Relaxed structures from a DFT study of the aqueous cleavage of the Hf-O bond of Hf(OH)3-OAl(OH)2(H2O) (a cluster model of doped or mixed HfO2) by H2O2 (keeping its O-O bond); 3 further explicit waters

They can include metastable forms and fragments. Learned potentials proposed many of the starting structures.

The reactants' complex (1 Al, 15 H, 1 Hf and 12 O atoms, singlet), relaxed in B3LYP-D4 in a continuum of water:
29
pbc="F F F"
O -1.282 1.652 -1.067
Al -1.55 0.993 0.549
O -3.183 0.345 0.598
O -1.131 2.139 1.813
O -0.308 -0.299 0.748
Hf 1.295 -1.194 -0.486
O 1.578 -2.669 0.838
O 2.538 0.219 0.777
O 1.008 0.692 -1.732
O -3.389 -1.516 -1.299
O -2.596 -2.588 -0.741
O -0.142 -2.09 -1.613
O 2.924 -1.511 -1.615
O 1.538 2.39 1.856
H -1.953 1.477 -1.742
H -3.54 0.041 1.443
H -1.639 2.958 1.887
H 3.421 0.453 0.451
H 2.186 -2.696 1.588
H 2.149 1.049 1.202
H 1.693 1.373 -1.652
H -0.301 -0.704 1.63
H -1.674 -2.39 -1.086
H 1.825 2.5 2.775
H -0.021 -2.33 -2.542
H 3.256 -0.963 -2.338
H 0.114 1.148 -1.556
H -3.357 -0.823 -0.575
H 0.541 2.344 1.89

The products' complex (1 Al, 15 H, 1 Hf and 12 O atoms, singlet), relaxed in B3LYP-D4 in a continuum of water:
29
pbc="F F F"
O -3.989 -1.341 -0.349
Al -2.473 -0.468 -0.352
O -1.266 -1.038 -1.529
O -1.638 -0.809 1.186
O -2.656 1.267 -0.656
Hf 2.254 -0.413 0.789
O 3.444 -1.85 0.056
O 0.469 0.839 1.416
O 0.664 -2.008 0.99
O 1.132 -0.327 -1.258
O 1.223 0.838 -2.092
O 3.151 1.261 0.145
O 2.925 -0.477 2.665
O -0.3 2.441 -0.586
H -4.676 -1.066 -0.97
H -1.498 -0.981 -2.467
H -2.171 -0.996 1.972
H 0.266 1.562 0.763
H 3.498 -2.196 -0.844
H -0.382 0.325 1.476
H -0.292 -1.689 1.062
H -3.367 1.735 -0.197
H 0.685 1.512 -1.586
H -1.246 2.101 -0.638
H 2.97 1.621 -0.736
H 2.78 0.146 3.389
H 0.682 -2.749 0.365
H 0.143 -0.649 -1.366
H -0.333 3.407 -0.648

An intermediate (1 Al, 15 H, 1 Hf and 12 O atoms, singlet), relaxed in B3LYP-D4 in a continuum of water:
29
pbc="F F F"
O -0.749 2.525 0.226
Al 0.7 2.169 -0.735
O 0.391 1.964 -2.465
O 1.99 3.244 -0.285
O 0.953 0.44 -0.293
Hf -0.377 -1.311 -0.679
O -0.426 -1.3 1.577
O 1.033 -2.753 -0.296
O -1.935 -2.553 -0.92
O -0.698 -0.353 -2.671
O 0.399 -1.334 -2.622
O -2.026 0.227 -0.129
O 1.742 -2.78 2.262
O -0.63 1.163 2.62
H -1.169 3.395 0.198
H 0.013 2.688 -2.982
H 2.788 3.266 -0.83
H -0.491 -0.397 2.005
H 0.315 -1.785 2.023
H 1.577 -3.094 -1.019
H 1.547 -3.632 2.68
H -2.746 0.273 -0.776
H 0.164 1.417 3.113
H -1.699 1.164 -0.001
H -0.251 0.573 -2.709
H 1.621 -2.929 1.283
H -0.642 1.752 1.825
H 1.482 0.292 0.506
H -2.876 -2.333 -0.904

An intermediate (1 Al, 15 H, 1 Hf and 12 O atoms, singlet), relaxed in B3LYP-D4 in a continuum of water:
29
pbc="F F F"
O -0.675 2.317 0.701
Al 0.682 1.841 -0.339
O 0.136 1.765 -2.024
O 2.103 2.799 -0.044
O 0.839 0.117 0.159
Hf -0.604 -1.546 -0.095
O -0.902 -1.398 2.125
O -0.701 -0.708 -2.203
O -2.244 -2.656 -0.45
O 0.83 -2.77 -0.94
O 0.636 -3.048 0.515
O -2.135 0.17 0.168
O 3.071 -1.302 -0.59
O -0.85 1.047 3.085
H -1.058 3.201 0.622
H 0.694 2.129 -2.724
H 2.821 2.774 -0.691
H -0.302 -1.945 2.657
H -0.878 -0.47 2.527
H -0.368 0.248 -2.261
H 1.734 -0.261 -0.03
H -2.732 0.299 -0.585
H -0.737 1.603 2.27
H -1.747 1.068 0.379
H 2.352 -1.936 -0.853
H -0.215 -1.216 -2.872
H 3.433 -0.968 -1.424
H -0.055 1.205 3.617
H -3.128 -2.358 -0.7

An intermediate (1 Al, 15 H, 1 Hf and 12 O atoms, singlet), relaxed in B3LYP-D4 in a continuum of water:
29
pbc="F F F"
O 1.75 1.92 0.489
Al 2.205 0.297 -0.027
O 1.369 0.095 -1.585
O 3.917 0.013 -0.006
O 1.298 -0.799 1.101
Hf -0.869 -0.964 1.513
O -0.742 -2.954 1.015
O -0.596 -1.002 3.483
O -0.721 1.209 1.119
O -0.991 -2.25 -1.489
O -0.941 -0.92 -0.93
O -2.842 -0.818 1.382
O -0.025 2.242 -2.547
O -2.138 2.272 -0.839
H 2.215 2.301 1.247
H 1.821 -0.385 -2.293
H 4.252 -0.866 -0.226
H -2.82 1.665 -1.165
H 0.048 -3.465 1.247
H -1.273 -1.067 4.171
H 0.188 1.602 0.947
H -0.864 -2.787 -0.651
H -0.056 -0.556 -1.27
H -3.501 -0.594 0.714
H -1.325 1.597 0.414
H 0.517 1.473 -2.238
H -0.24 2.046 -3.472
H 1.79 -1.568 1.43
H -1.427 2.261 -1.533
